Relaxed structures from a DFT study of one Ni atom on free-standing monolayer 1H-MoS2 with one S vacancy in the upper face, at 6% biaxial tension

They can include metastable forms and reference structures, such as a clean host or a free molecule. Learned potentials proposed many of the starting structures, and made any amorphous part.

A slab (Mo27NiS53), relaxed in r2SCAN+rVV10:
81
Lattice="15.1323 8.7367 0 -15.1323 8.7367 0 0 0 17" pbc="T T F"
S -1.706 3.033 6.527
S 1.744 3.018 6.536
S -11.642 8.729 6.536
S 11.661 8.75 6.53
S -1.719 14.453 6.53
S 1.778 14.472 6.527
S -5.064 2.937 6.581
S -10.051 5.818 6.577
S -6.711 5.833 6.574
S 6.74 5.836 6.572
S -3.366 5.871 6.566
S 0.018 5.852 6.577
S 3.395 5.866 6.567
S -8.35 8.736 6.567
S -5.028 8.739 6.577
S -1.669 8.736 6.576
S 1.7 8.736 6.574
S 5.059 8.741 6.577
S 8.374 8.747 6.573
S -6.704 11.647 6.572
S -3.365 11.607 6.573
S 0.016 11.611 6.581
S 3.406 11.615 6.566
S -10.038 11.672 6.581
S 6.736 11.651 6.576
S -5.053 14.551 6.575
S -15.128 8.734 7.277
Mo -1.91 1.141 7.989
Mo -13.2 9.847 7.985
Mo 0.038 15.24 7.989
Mo -3.354 15.531 8.004
Mo -6.728 3.9 8.077
Mo 0.017 3.918 8.068
Mo 3.406 3.946 8.073
Mo -3.374 3.951 8.069
Mo -11.726 6.783 8.068
Mo -8.374 6.802 8.075
Mo -5.037 6.81 8.08
Mo -1.676 6.812 8.076
Mo 1.708 6.812 8.075
Mo 5.064 6.809 8.08
Mo 8.392 6.818 8.075
Mo -10.008 9.705 8.073
Mo -6.698 9.709 8.08
Mo -3.352 9.693 8.087
Mo 0.018 9.688 8.077
Mo 3.384 9.698 8.08
Mo 6.723 9.716 8.087
Mo 10.026 9.712 8.083
Mo -8.371 12.635 8.076
Mo -5.027 12.587 8.075
Mo -1.704 12.555 8.083
Mo 1.74 12.567 8.069
Mo 5.067 12.608 8.076
S -5.051 2.936 9.568
S 1.737 2.945 9.564
S -1.707 2.963 9.565
S -10.062 5.823 9.567
S -6.714 5.833 9.584
S 0.017 5.84 9.567
S 6.74 5.834 9.582
S -3.362 5.859 9.584
S 3.392 5.856 9.585
S -8.36 8.738 9.585
S -5.032 8.736 9.588
S -1.664 8.731 9.586
S 1.7 8.734 9.584
S 5.055 8.739 9.588
S 8.382 8.743 9.591
S -11.708 8.759 9.564
S 11.758 8.766 9.607
S -6.705 11.648 9.582
S -3.365 11.616 9.591
S 0.022 11.623 9.568
S 3.398 11.624 9.584
S -10.049 11.666 9.564
S 6.734 11.658 9.586
S -1.657 14.528 9.607
S 1.717 14.505 9.565
S -5.048 14.553 9.595
Ni -3.356 15.53 10.473

A slab (Mo27NiS53), relaxed in r2SCAN+rVV10:
81
Lattice="15.1323 8.7367 0 -15.1323 8.7367 0 0 0 17" pbc="T T F"
Ni 1.6 0.924 6.562
S 11.677 8.725 7.349
S -1.738 14.487 7.349
S 5.053 2.917 7.409
S -1.718 3.007 7.359
S 1.683 2.987 7.37
S -6.726 5.825 7.396
S 6.72 5.824 7.392
S 10.07 5.814 7.392
S -3.38 5.859 7.389
S -0.009 5.858 7.407
S 3.369 5.856 7.397
S -11.704 8.701 7.37
S -8.377 8.727 7.397
S -5.046 8.737 7.395
S -1.689 8.742 7.394
S 1.681 8.736 7.396
S 5.043 8.736 7.394
S 8.374 8.729 7.385
S -6.729 11.644 7.392
S -3.386 11.624 7.385
S -0.003 11.621 7.397
S 3.383 11.617 7.389
S 6.726 11.64 7.394
S 10.062 11.661 7.396
S 1.745 14.482 7.359
S 5.068 14.537 7.407
S 0.042 0.025 7.814
Mo 13.259 9.816 8.797
Mo -0.002 15.312 8.797
Mo -3.387 3.927 8.889
Mo -0.025 3.929 8.904
Mo 3.377 3.937 8.905
Mo 6.732 3.887 8.893
Mo -8.389 6.789 8.902
Mo -5.051 6.803 8.9
Mo -1.697 6.818 8.899
Mo 1.684 6.814 8.902
Mo 5.047 6.805 8.9
Mo 8.391 6.793 8.891
Mo 11.75 6.784 8.886
Mo -10.035 9.693 8.905
Mo -6.716 9.705 8.9
Mo -3.371 9.703 8.897
Mo -0.004 9.696 8.896
Mo 3.366 9.698 8.9
Mo 6.718 9.703 8.897
Mo 10.04 9.698 8.887
Mo -5.054 12.607 8.891
Mo -1.714 12.583 8.888
Mo 1.708 12.577 8.889
Mo 5.056 12.595 8.899
Mo 8.395 12.622 8.895
Mo 3.389 15.488 8.904
Mo 1.918 1.108 8.973
S -1.721 2.925 10.379
S 5.057 2.92 10.391
S 1.693 3.005 10.438
S -6.723 5.821 10.405
S -3.379 5.846 10.403
S 6.726 5.824 10.399
S 10.079 5.82 10.385
S -0.015 5.858 10.401
S 3.375 5.859 10.408
S -11.684 8.7 10.438
S -8.371 8.73 10.408
S -5.044 8.738 10.403
S -1.689 8.745 10.404
S 1.679 8.741 10.405
S 5.046 8.737 10.403
S 8.386 8.729 10.399
S 11.744 8.749 10.372
S -3.38 11.634 10.399
S -0.005 11.635 10.384
S 3.373 11.624 10.403
S 6.729 11.638 10.403
S -6.726 11.65 10.399
S 10.074 11.652 10.384
S -1.683 14.534 10.372
S 1.673 14.521 10.379
S 5.065 14.531 10.4

A slab (Mo27NiS53), relaxed in r2SCAN+rVV10:
81
Lattice="15.1323 8.7367 0 -15.1323 8.7367 0 0 0 17" pbc="T T F"
S -11.595 8.761 6.914
S 1.746 14.396 6.914
S -1.734 3.032 7.029
S 1.728 3.109 6.995
S -10.007 5.776 7.039
Ni -13.536 7.814 7.04
S 11.638 8.721 7.029
S -1.829 14.42 6.995
S -5.07 2.926 7.078
S 5.081 2.956 7.066
S -6.706 5.817 7.065
S 6.725 5.835 7.07
S 10.048 5.806 7.076
S -3.379 5.869 7.063
S -0.005 5.866 7.076
S 3.387 5.895 7.062
S -8.337 8.725 7.051
S -5.041 8.729 7.07
S -1.692 8.73 7.07
S 1.683 8.737 7.066
S 5.051 8.736 7.07
S 8.36 8.727 7.063
S -6.726 11.645 7.066
S -3.413 11.591 7.062
S -0.02 11.593 7.066
S 3.406 11.592 7.05
S 6.74 11.633 7.065
S -0.037 0.02 7.908
Mo 1.97 1.227 8.412
Mo -0.079 15.152 8.412
Mo -1.979 1.141 8.499
Mo -11.65 6.725 8.51
Mo -10.003 9.704 8.536
Mo 1.726 12.545 8.536
Mo -6.733 3.886 8.571
Mo -0.003 3.932 8.56
Mo 6.743 3.898 8.566
Mo -3.387 3.954 8.57
Mo 3.389 3.979 8.561
Mo -8.369 6.78 8.561
Mo -5.047 6.803 8.577
Mo -1.696 6.816 8.575
Mo 1.694 6.824 8.573
Mo 5.055 6.816 8.579
Mo 8.381 6.796 8.575
Mo 11.725 6.772 8.56
Mo -6.708 9.704 8.57
Mo -3.376 9.685 8.58
Mo -0.005 9.683 8.566
Mo 3.374 9.692 8.57
Mo 6.716 9.705 8.577
Mo 10.014 9.691 8.571
Mo -1.753 12.547 8.562
Mo -5.064 12.593 8.573
Mo 5.075 12.592 8.561
S -11.708 8.744 9.982
S 0.002 11.627 10.041
S -10.069 11.656 10.041
S 1.704 14.502 9.982
S -5.062 2.921 10.061
S -1.727 2.967 10.071
S 1.726 2.982 10.061
S -10.037 5.794 10.063
S -6.718 5.821 10.079
S 0 5.848 10.063
S 6.725 5.825 10.083
S 10.067 5.811 10.064
S -3.378 5.859 10.086
S 3.38 5.875 10.085
S -8.377 8.732 10.062
S -5.05 8.73 10.084
S -1.684 8.735 10.083
S 1.683 8.743 10.078
S 5.045 8.743 10.084
S 8.368 8.731 10.086
S 11.698 8.747 10.071
S -6.731 11.643 10.079
S -3.398 11.607 10.085
S 3.381 11.623 10.062
S 6.731 11.643 10.079
S -1.721 14.485 10.062

A slab (Mo27NiS53), relaxed in r2SCAN+rVV10:
81
Lattice="15.1323 8.7367 0 -15.1323 8.7367 0 0 0 17" pbc="T T F"
S -11.581 8.671 6.911
S 11.579 8.671 6.912
S -5.085 2.934 7
S 5.083 2.934 7
S -1.739 3.032 7.021
S 1.737 3.032 7.021
S -6.715 5.821 6.99
S -3.381 5.848 7.004
S 3.379 5.848 7.004
S 6.713 5.821 6.99
S -0.001 5.881 6.994
S -8.315 8.715 6.969
S -5.021 8.731 6.991
S -1.681 8.743 6.999
S 1.679 8.743 6.999
S 5.019 8.731 6.991
S 8.313 8.715 6.969
S -6.711 11.643 6.987
S -3.377 11.623 6.992
S -0.001 11.63 7.016
S 3.375 11.623 6.992
S 6.709 11.643 6.987
S -5.07 14.537 7.002
S -1.727 14.498 6.989
S 1.725 14.498 6.988
S 5.068 14.537 7.002
S -0.001 0.07 7.986
Mo -13.015 9.822 8.433
Mo 13.014 9.821 8.433
Mo -3.41 3.937 8.519
Mo 3.408 3.937 8.519
Mo -11.725 6.776 8.5
Mo -8.37 6.789 8.49
Mo -5.045 6.806 8.505
Mo -1.687 6.822 8.505
Mo 1.685 6.822 8.505
Mo 5.043 6.806 8.505
Mo 8.368 6.789 8.49
Mo 11.723 6.775 8.501
Mo -9.963 9.68 8.47
Mo -6.686 9.701 8.492
Mo -3.362 9.701 8.503
Mo -0.001 9.7 8.504
Mo 3.36 9.701 8.503
Mo 6.684 9.701 8.492
Mo 9.962 9.68 8.47
Mo -8.379 12.623 8.493
Mo -5.052 12.595 8.496
Mo -1.723 12.576 8.511
Mo 1.721 12.576 8.511
Mo 5.05 12.596 8.496
Mo 8.377 12.623 8.493
Mo -0.001 15.255 8.495
Mo -0.001 4.021 8.552
Ni -0.001 1.644 9.545
S -10.057 5.806 9.987
S -6.724 5.82 10.002
S 6.722 5.82 10.003
S 10.055 5.806 9.988
S -3.382 5.857 10.014
S -0.001 5.906 10.027
S 3.38 5.857 10.014
S -11.601 8.726 10.006
S -8.332 8.723 9.997
S -5.031 8.737 10.007
S -1.684 8.747 10.01
S 1.682 8.747 10.01
S 5.029 8.737 10.007
S 8.33 8.723 9.997
S 11.599 8.726 10.006
S -10.035 11.641 9.98
S -6.715 11.64 10
S -3.385 11.622 10.013
S -0.001 11.632 9.999
S 3.383 11.622 10.012
S 6.712 11.64 10.001
S 10.033 11.642 9.981
S -1.718 14.506 10.026
S 1.716 14.506 10.026
S -1.74 2.935 10.089
S 1.738 2.936 10.089

A slab (Mo27NiS53), relaxed in r2SCAN+rVV10:
81
Lattice="15.1323 8.7367 0 -15.1323 8.7367 0 0 0 17" pbc="T T F"
S -1.739 2.934 6.911
S 1.737 2.935 6.911
S -10.058 5.807 7.012
S -6.725 5.82 6.996
S 6.722 5.82 6.996
S 10.055 5.807 7.011
S -3.382 5.857 6.985
S -0.001 5.904 6.972
S 3.38 5.856 6.985
S -11.602 8.726 6.994
S -8.332 8.723 7.002
S -5.031 8.737 6.991
S -1.684 8.747 6.988
S 1.682 8.747 6.988
S 5.029 8.737 6.991
S 8.33 8.723 7.002
S 11.599 8.726 6.994
S -10.035 11.641 7.019
S -6.715 11.64 6.998
S -3.386 11.622 6.986
S -0.001 11.632 6.999
S 3.383 11.622 6.986
S 6.713 11.64 6.998
S 10.033 11.641 7.019
S -1.717 14.507 6.973
S 1.715 14.507 6.973
Ni -0.001 1.642 7.458
Mo -0.001 4.02 8.448
Mo -3.41 3.937 8.48
Mo 3.408 3.937 8.48
Mo -11.725 6.776 8.499
Mo -8.37 6.789 8.509
Mo -5.045 6.806 8.494
Mo -1.687 6.821 8.493
Mo 1.685 6.821 8.493
Mo 5.043 6.806 8.494
Mo 8.368 6.788 8.509
Mo 11.723 6.776 8.499
Mo -9.964 9.679 8.529
Mo -6.686 9.701 8.506
Mo -3.362 9.701 8.495
Mo -0.001 9.7 8.494
Mo 3.36 9.701 8.495
Mo 6.684 9.701 8.507
Mo 9.962 9.68 8.53
Mo -8.38 12.623 8.506
Mo -5.052 12.595 8.503
Mo -1.723 12.576 8.488
Mo 1.721 12.576 8.488
Mo 5.05 12.596 8.503
Mo 8.377 12.623 8.506
Mo -0.001 15.256 8.506
Mo -13.016 9.821 8.568
Mo 13.014 9.822 8.568
S -0.001 0.07 9.019
S -5.085 2.934 9.999
S 5.083 2.934 9.999
S -1.739 3.032 9.98
S 1.737 3.032 9.98
S -6.715 5.821 10.008
S -3.381 5.848 9.995
S 3.379 5.848 9.995
S 6.713 5.821 10.008
S -0.001 5.881 10.004
S -8.315 8.715 10.029
S -5.021 8.731 10.007
S -1.681 8.743 9.999
S 1.679 8.743 9.999
S 5.019 8.731 10.007
S 8.312 8.715 10.029
S -6.711 11.643 10.011
S -3.377 11.623 10.006
S -0.001 11.63 9.983
S 3.375 11.623 10.006
S 6.709 11.643 10.011
S -5.071 14.536 9.997
S -1.727 14.497 10.011
S 1.725 14.497 10.011
S 5.068 14.536 9.997
S -11.581 8.671 10.089
S 11.578 8.671 10.089

A slab (Mo27NiS53, net moment 2 μB), relaxed in r2SCAN+rVV10:
81
Lattice="15.1323 8.7367 0 -15.1323 8.7367 0 0 0 17" pbc="T T F"
S -5.037 2.907 7.01
S -1.686 2.916 6.968
S 1.708 2.916 6.968
S -10.078 5.817 7.005
S -6.714 5.818 7.009
S -3.354 5.82 7.007
S 0.011 5.816 7.005
S 3.377 5.82 7.007
S 6.737 5.818 7.009
S -15.121 8.729 7.033
S -11.741 8.737 6.968
S -8.392 8.73 7.006
S -5.033 8.729 7.012
S -1.671 8.729 7.009
S 1.693 8.729 7.009
S 5.055 8.729 7.012
S 8.415 8.73 7.007
S 11.764 8.738 6.968
S -10.073 11.644 7.009
S -6.713 11.641 7.009
S -3.352 11.638 7.007
S 0.011 11.637 7.009
S 3.375 11.638 7.006
S 6.736 11.641 7.009
S -1.672 14.535 6.968
S 1.694 14.535 6.968
S -5.032 14.554 7.005
Mo -1.702 0.982 8.459
Mo -6.717 3.877 8.511
Mo -3.35 3.876 8.505
Mo 0.011 3.853 8.488
Mo 3.372 3.876 8.504
Mo -11.778 6.799 8.488
Mo -8.397 6.79 8.507
Mo -5.032 6.787 8.512
Mo -1.672 6.786 8.507
Mo 1.694 6.785 8.507
Mo 5.055 6.787 8.512
Mo 8.419 6.79 8.507
Mo -13.408 9.718 8.458
Mo -10.077 9.698 8.504
Mo -6.715 9.7 8.512
Mo -3.351 9.701 8.512
Mo 0.011 9.697 8.511
Mo 3.374 9.701 8.512
Mo 6.738 9.7 8.512
Mo 10.1 9.698 8.505
Mo -8.393 12.614 8.511
Mo -5.03 12.612 8.507
Mo -1.671 12.613 8.504
Mo 1.694 12.613 8.504
Mo 5.053 12.612 8.507
Mo -3.332 15.536 8.488
Mo 0.011 15.488 8.458
S -5.032 2.904 10.005
S -1.648 2.868 9.988
S 1.67 2.868 9.988
S -10.093 5.826 9.996
S -6.717 5.818 10.012
S -3.348 5.814 10.01
S 0.011 5.798 9.997
S 3.371 5.814 10.01
S 6.74 5.818 10.012
Ni -15.122 8.73 10.032
S -11.802 8.728 9.987
S -8.4 8.728 10.01
S -5.033 8.729 10.013
S -1.67 8.726 10.012
S 1.692 8.726 10.011
S 5.055 8.729 10.013
S 8.422 8.728 10.01
S 11.824 8.728 9.988
S -10.078 11.641 10.005
S -6.712 11.644 10.011
S -3.35 11.646 10.01
S 0.011 11.643 10.005
S 3.373 11.646 10.01
S 6.734 11.644 10.012
S -5.017 14.563 9.997
S -1.649 14.592 9.988
S 1.672 14.592 9.987

A slab (Mo27NiS53), relaxed in r2SCAN+rVV10:
81
Lattice="15.1323 8.7367 0 -15.1323 8.7367 0 0 0 17" pbc="T T F"
S -1.791 3.046 6.915
S 1.789 3.046 6.915
Ni -0.001 1.835 7.039
S -0.001 5.914 7.04
S -11.577 8.676 6.995
S 11.575 8.676 6.995
S -1.76 14.452 7.028
S 1.758 14.452 7.028
S -6.725 5.822 7.065
S 6.723 5.822 7.065
S -3.39 5.886 7.051
S 3.388 5.886 7.051
S -8.335 8.719 7.061
S -5.041 8.739 7.069
S 5.039 8.739 7.069
S 8.333 8.719 7.062
S -1.687 8.752 7.064
S 1.685 8.753 7.064
S -6.717 11.639 7.069
S -3.395 11.609 7.062
S -0.001 11.615 7.077
S 3.393 11.609 7.062
S 6.715 11.639 7.069
S -10.032 11.656 7.067
S 10.03 11.656 7.067
S -5.079 14.533 7.075
S 5.077 14.533 7.075
S -0.001 17.429 7.918
Mo -13.084 9.826 8.415
Mo 13.082 9.826 8.415
Mo -3.406 3.955 8.536
Mo -0.001 4.017 8.512
Mo 3.404 3.955 8.536
Mo -0.001 15.183 8.499
Mo -8.376 6.788 8.573
Mo -5.052 6.809 8.569
Mo -1.69 6.831 8.561
Mo 1.688 6.831 8.561
Mo 5.05 6.809 8.569
Mo 8.374 6.788 8.573
Mo -9.991 9.679 8.562
Mo -6.702 9.703 8.579
Mo -3.37 9.697 8.576
Mo -0.001 9.695 8.57
Mo 3.368 9.697 8.576
Mo 6.7 9.703 8.579
Mo 9.989 9.679 8.562
Mo -8.385 12.624 8.566
Mo -5.056 12.593 8.574
Mo -1.733 12.559 8.569
Mo 1.731 12.559 8.569
Mo 5.054 12.593 8.574
Mo 8.382 12.624 8.566
Mo -3.405 15.501 8.56
Mo 3.403 15.501 8.56
S -5.062 2.922 10.042
S 5.06 2.922 10.042
S -1.721 2.959 9.984
S 1.719 2.958 9.984
S -6.72 5.819 10.078
S -3.377 5.849 10.063
S 3.375 5.849 10.063
S 6.718 5.819 10.078
S -0.001 5.88 10.064
S -11.686 8.736 10.062
S -8.355 8.723 10.085
S -5.038 8.731 10.083
S -1.684 8.741 10.078
S 1.682 8.741 10.078
S 5.036 8.731 10.083
S 8.353 8.723 10.085
S 11.684 8.736 10.062
S -6.725 11.644 10.082
S -3.388 11.614 10.085
S -0.001 11.625 10.06
S 3.385 11.614 10.085
S 6.723 11.644 10.082
S -5.066 14.545 10.063
S -1.708 14.489 10.071
S 1.706 14.489 10.071
S 5.064 14.545 10.063

A slab (Mo27NiS53), relaxed in r2SCAN+rVV10:
81
Lattice="15.1323 8.7367 0 -15.1323 8.7367 0 0 0 17" pbc="T T F"
S 1.708 3.115 6.911
S -1.844 14.435 6.911
S -5.072 2.927 7.016
S 5.072 2.941 7.001
S -1.725 2.988 6.988
S -10.05 5.802 6.995
S -6.732 5.826 7
S 6.717 5.846 6.987
S 10.043 5.821 7.002
S -3.39 5.854 6.992
S -0.02 5.864 7.002
S 3.379 5.922 6.97
S -11.649 8.731 7.02
S -8.389 8.746 7.005
S -5.073 8.724 6.992
S -1.705 8.732 6.987
S 8.367 8.744 6.993
S 11.682 8.735 6.988
S 1.673 8.754 6.991
S 5.04 8.766 6.992
S -6.745 11.646 6.991
S -3.44 11.585 6.97
S -0.012 11.609 7.001
S 3.363 11.627 7.005
S 6.72 11.653 7
S 1.746 14.458 7.02
S -15.082 8.706 7.986
Mo 1.987 1.298 8.432
Mo -0.13 15.102 8.433
Mo -1.932 1.115 8.495
Mo -6.743 3.892 8.505
Mo -3.392 3.945 8.511
Mo -0.005 3.938 8.501
Mo 6.731 3.912 8.493
Mo 3.39 4.012 8.47
Mo -8.393 6.792 8.506
Mo -5.062 6.802 8.503
Mo -1.71 6.819 8.496
Mo 1.683 6.837 8.49
Mo 5.048 6.839 8.492
Mo 8.371 6.807 8.496
Mo 11.719 6.771 8.501
Mo -10.03 9.726 8.52
Mo -6.728 9.708 8.505
Mo -3.4 9.681 8.492
Mo -0.023 9.687 8.493
Mo 3.361 9.707 8.505
Mo 6.71 9.718 8.503
Mo 10.019 9.7 8.511
Mo -1.78 12.53 8.47
Mo -5.08 12.595 8.49
Mo 1.694 12.558 8.52
Mo 5.053 12.608 8.506
Mo -11.662 6.732 8.551
Ni -13.721 7.921 9.546
S -5.07 2.926 10
S -1.723 2.976 10.026
S 5.053 2.969 9.981
S 1.746 3.071 10.006
S -10.03 5.79 10.027
S -6.727 5.826 10.011
S 6.713 5.845 10.001
S 10.046 5.812 9.988
S -3.387 5.862 10.013
S -0.011 5.867 9.988
S 3.378 5.903 9.997
S -8.381 8.742 10.014
S -5.062 8.73 10.007
S -1.706 8.736 10.001
S 1.667 8.746 10.003
S 8.362 8.737 10.013
S 11.694 8.739 10.027
S 5.041 8.754 10.008
S -3.424 11.595 9.998
S -0.045 11.611 9.981
S 3.37 11.622 10.014
S 6.722 11.648 10.011
S -6.741 11.655 10.003
S -1.787 14.425 10.006
S -11.734 8.781 10.089
S 1.66 14.506 10.089
